Relaxed crystal structures

CsCo2Te2 (I4/mmm), relaxed in r2SCAN+rVV10:
{"group": "I4/mmm", "cell": {"a": 4.052, "c": 16.474}, "sites": [["Cs", "2a", 0, 0, 0], ["Co", "4d", 0, 0.5, 0.25], ["Te", "4e", 0, 0, 0.349]]}

CsCo2Te2 (I4/mmm), no spin, relaxed in r2SCAN+rVV10:
{"group": "I4/mmm", "cell": {"a": 3.897, "c": 16.289}, "sites": [["Cs", "2a", 0, 0, 0], ["Co", "4d", 0, 0.5, 0.25], ["Te", "4e", 0, 0, 0.3442]]}

RbNi2Te2 (I4/mmm), relaxed in r2SCAN+rVV10:
{"group": "I4/mmm", "cell": {"a": 3.91, "c": 16.03}, "sites": [["Rb", "2a", 0, 0, 0], ["Ni", "4d", 0, 0.5, 0.25], ["Te", "4e", 0, 0, 0.3502]]}

KNi2Te2 (I4/mmm), relaxed in LDA:
{"group": "I4/mmm", "cell": {"a": 4.053, "c": 13.287}, "sites": [["K", "2a", 0, 0, 0], ["Ni", "4d", 0, 0.5, 0.25], ["Te", "4e", 0, 0, 0.3561]]}

KNi2Te2 (I4/mmm), no spin, relaxed in r2SCAN+rVV10:
{"group": "I4/mmm", "cell": {"a": 4.025, "c": 14.391}, "sites": [["K", "2a", 0, 0, 0], ["Ni", "4d", 0, 0.5, 0.25], ["Te", "4e", 0, 0, 0.3538]]}
